Relaxed structures: Fm-3m TiN(100) on P63/mmc Ta2GaC(0001)

7 cells of TiN(100) on 8 of Ta2GaC(0001), with [011] along [11-20]; the film is strained by +3.5% and +2.4% in the plane and −0.9% along its normal. The learned potential PET-MAD placed the film on the substrate, for up to three pairs of terminations. DFT then relaxed up to 6 Å on each side of the interface, with the rest of the substrate held and the rest of the film rigid, and the same atoms of each slab alone.

The interface (16 C, 16 Ga, 42 N, 32 Ta and 42 Ti atoms), relaxed in r2SCAN+rVV10:
148
Lattice="3.0966 0 0 0 21.4537 0 0 0 38.4" pbc="T T F"
Ga 0.002 1.788 7.138
Ga 1.55 4.469 7.138
Ga 0.002 7.151 7.138
Ga 1.55 9.833 7.138
Ga 0.002 12.514 7.138
Ga 1.55 15.196 7.138
Ga 0.002 17.878 7.138
Ga 1.55 20.559 7.138
Ta 1.55 0.899 9.263
Ta 0.001 3.58 9.263
Ta 1.55 6.262 9.263
Ta 0.001 8.944 9.263
Ta 1.55 11.626 9.263
Ta 0.001 14.307 9.263
Ta 1.55 16.989 9.263
Ta 0.001 19.671 9.263
C 0.002 0.003 10.499
C 1.55 2.685 10.499
C 0.002 5.367 10.499
C 1.55 8.049 10.499
C 0.002 10.73 10.499
C 1.55 13.412 10.499
C 0.002 16.094 10.499
C 1.55 18.775 10.499
Ta 0 1.792 11.756
Ta 1.548 4.474 11.756
Ta 0 7.156 11.756
Ta 1.548 9.837 11.756
Ta 0 12.519 11.756
Ta 1.548 15.201 11.756
Ta 0 17.882 11.756
Ta 1.548 20.564 11.756
Ga 1.548 0.894 13.91
Ga 0 3.576 13.91
Ga 1.548 6.257 13.91
Ga 0 8.939 13.91
Ga 1.548 11.621 13.91
Ga 0 14.303 13.91
Ga 1.548 16.984 13.91
Ga 0 19.666 13.91
Ta 3.095 1.751 15.944
Ta 1.548 4.486 15.952
Ta 0.003 7.137 16.072
Ta 1.556 9.805 16.103
Ta 0.012 12.5 16.149
Ta 1.561 15.223 16.148
Ta 1.554 20.59 16.086
Ta 0.011 17.944 16.15
C 1.542 2.655 17.077
C 0.003 5.355 17.213
C 0.004 0.092 17.267
C 1.549 7.957 17.333
C 0.011 10.678 17.331
C 0.014 16.154 17.345
C 1.561 13.356 17.416
C 1.559 18.841 17.42
Ta 3.089 3.53 18.261
Ta 0 8.771 18.543
Ta 1.553 1.079 18.591
Ta 1.555 6.06 18.585
Ta 1.567 11.485 18.64
Ta 0.013 14.306 18.586
Ta 1.568 17.053 18.633
Ta 0.01 19.877 18.572
N 1.591 20.11 20.481
Ti 1.427 3.568 20.578
N 1.603 8.451 20.579
N 1.596 14.28 20.55
N 1.582 1.512 20.702
N 1.587 5.611 20.695
N 1.592 11.376 20.797
N 1.589 17.196 20.788
Ti 0.027 0.2 20.935
Ti 0.03 6.948 20.917
Ti 0.041 12.789 20.942
Ti 0.042 18.611 20.948
Ti 0.054 9.948 20.964
Ti 0.042 15.785 20.962
N 0.079 3.562 22.626
Ti 1.608 1.9 22.786
Ti 1.615 5.217 22.78
N 0.056 0.388 22.908
N 0.06 6.739 22.903
Ti 1.603 8.275 22.909
Ti 1.599 11.304 22.943
Ti 1.6 14.285 22.921
Ti 1.597 17.264 22.941
N 0.049 18.786 22.939
Ti 1.597 20.302 22.907
N 0.053 9.78 22.953
N 0.051 12.794 22.951
N 0.05 15.774 22.957
Ti 0.055 0.504 24.935
N 1.611 2.029 24.918
Ti 0.073 3.56 24.861
N 1.612 5.091 24.914
Ti 0.055 6.613 24.937
N 1.607 8.18 24.988
Ti 0.058 9.716 24.985
N 1.605 11.243 25.012
Ti 0.055 12.752 24.996
N 1.604 14.285 25
Ti 0.055 15.817 24.995
N 1.604 17.329 25.011
Ti 0.055 18.854 24.982
N 1.605 20.392 24.981
N 0.061 0.493 27.044
N 0.061 3.558 27.044
N 0.061 6.623 27.044
N 0.061 9.687 27.044
N 0.061 12.752 27.044
N 0.061 15.817 27.044
N 0.061 18.882 27.044
Ti 1.605 2.026 27.067
Ti 1.605 5.091 27.067
Ti 1.605 8.155 27.067
Ti 1.605 11.22 27.067
Ti 1.605 14.285 27.067
Ti 1.605 17.35 27.067
Ti 1.605 20.415 27.067
Ti 0.059 0.492 29.131
Ti 0.059 3.557 29.131
Ti 0.059 6.622 29.131
Ti 0.059 9.686 29.131
Ti 0.059 12.751 29.131
Ti 0.059 15.816 29.131
Ti 0.059 18.881 29.131
N 1.609 2.025 29.151
N 1.609 5.09 29.151
N 1.609 8.154 29.151
N 1.609 11.219 29.151
N 1.609 14.284 29.151
N 1.609 17.349 29.151
N 1.609 20.414 29.151
Ti 1.609 2.024 31.104
Ti 1.609 5.089 31.104
Ti 1.609 8.153 31.104
Ti 1.609 11.218 31.104
Ti 1.609 14.283 31.104
Ti 1.609 17.348 31.104
Ti 1.609 20.413 31.104
N 0.064 0.493 31.259
N 0.064 3.558 31.259
N 0.064 6.623 31.259
N 0.064 9.688 31.259
N 0.064 12.753 31.259
N 0.064 15.818 31.259
N 0.064 18.882 31.259

The strained slab of Fm-3m TiN(100) alone (42 N and 42 Ti atoms), relaxed in r2SCAN+rVV10:
84
Lattice="3.0966 0 0 0 21.4537 0 0 0 24" pbc="T T F"
N 1.644 2.02 6.761
N 1.644 5.085 6.762
N 1.644 8.149 6.761
N 1.644 11.214 6.762
N 1.644 14.279 6.761
N 1.644 17.344 6.762
N 1.644 20.409 6.761
Ti 0.095 0.487 6.911
Ti 0.095 3.551 6.911
Ti 0.097 6.617 6.911
Ti 0.094 9.681 6.911
Ti 0.097 12.747 6.911
Ti 0.094 15.811 6.911
Ti 0.097 18.876 6.911
N 0.096 0.487 8.862
Ti 1.644 2.021 8.899
N 0.096 3.552 8.862
Ti 1.644 5.084 8.899
N 0.096 6.617 8.862
Ti 1.644 8.15 8.899
N 0.095 9.682 8.862
Ti 1.644 11.214 8.899
N 0.096 12.746 8.862
Ti 1.644 14.279 8.899
N 0.096 15.812 8.862
Ti 1.644 17.345 8.899
N 0.096 18.876 8.863
Ti 1.644 20.408 8.899
Ti 0.096 0.488 10.947
Ti 0.096 3.551 10.947
Ti 0.096 6.618 10.947
Ti 0.095 9.681 10.948
Ti 0.096 12.748 10.948
Ti 0.095 15.811 10.947
Ti 0.096 18.876 10.947
N 1.644 2.019 10.984
N 1.644 5.085 10.984
N 1.644 8.149 10.984
N 1.644 11.214 10.984
N 1.644 14.279 10.984
N 1.644 17.344 10.984
N 1.644 20.409 10.984
N 0.098 0.488 13.034
N 0.098 3.552 13.034
N 0.098 6.617 13.034
N 0.098 9.682 13.034
N 0.098 12.747 13.034
N 0.098 15.812 13.034
N 0.098 18.877 13.034
Ti 1.642 2.021 13.057
Ti 1.642 5.085 13.057
Ti 1.642 8.15 13.057
Ti 1.642 11.215 13.057
Ti 1.642 14.28 13.057
Ti 1.642 17.345 13.057
Ti 1.642 20.409 13.057
Ti 0.096 0.487 15.121
N 1.646 2.019 15.142
Ti 0.096 3.551 15.121
N 1.646 5.084 15.142
Ti 0.096 6.616 15.121
N 1.646 8.149 15.142
Ti 0.096 9.681 15.121
N 1.646 11.214 15.142
Ti 0.096 12.746 15.121
N 1.646 14.279 15.142
Ti 0.096 15.811 15.121
N 1.646 17.344 15.142
Ti 0.096 18.875 15.121
N 1.646 20.408 15.142
Ti 1.646 2.018 17.095
Ti 1.646 5.083 17.095
Ti 1.646 8.148 17.095
Ti 1.646 11.213 17.095
Ti 1.646 14.278 17.095
Ti 1.646 17.343 17.095
Ti 1.646 20.407 17.095
N 0.1 0.488 17.249
N 0.1 3.553 17.249
N 0.1 6.618 17.249
N 0.1 9.682 17.249
N 0.1 12.747 17.249
N 0.1 15.812 17.249
N 0.1 18.877 17.249
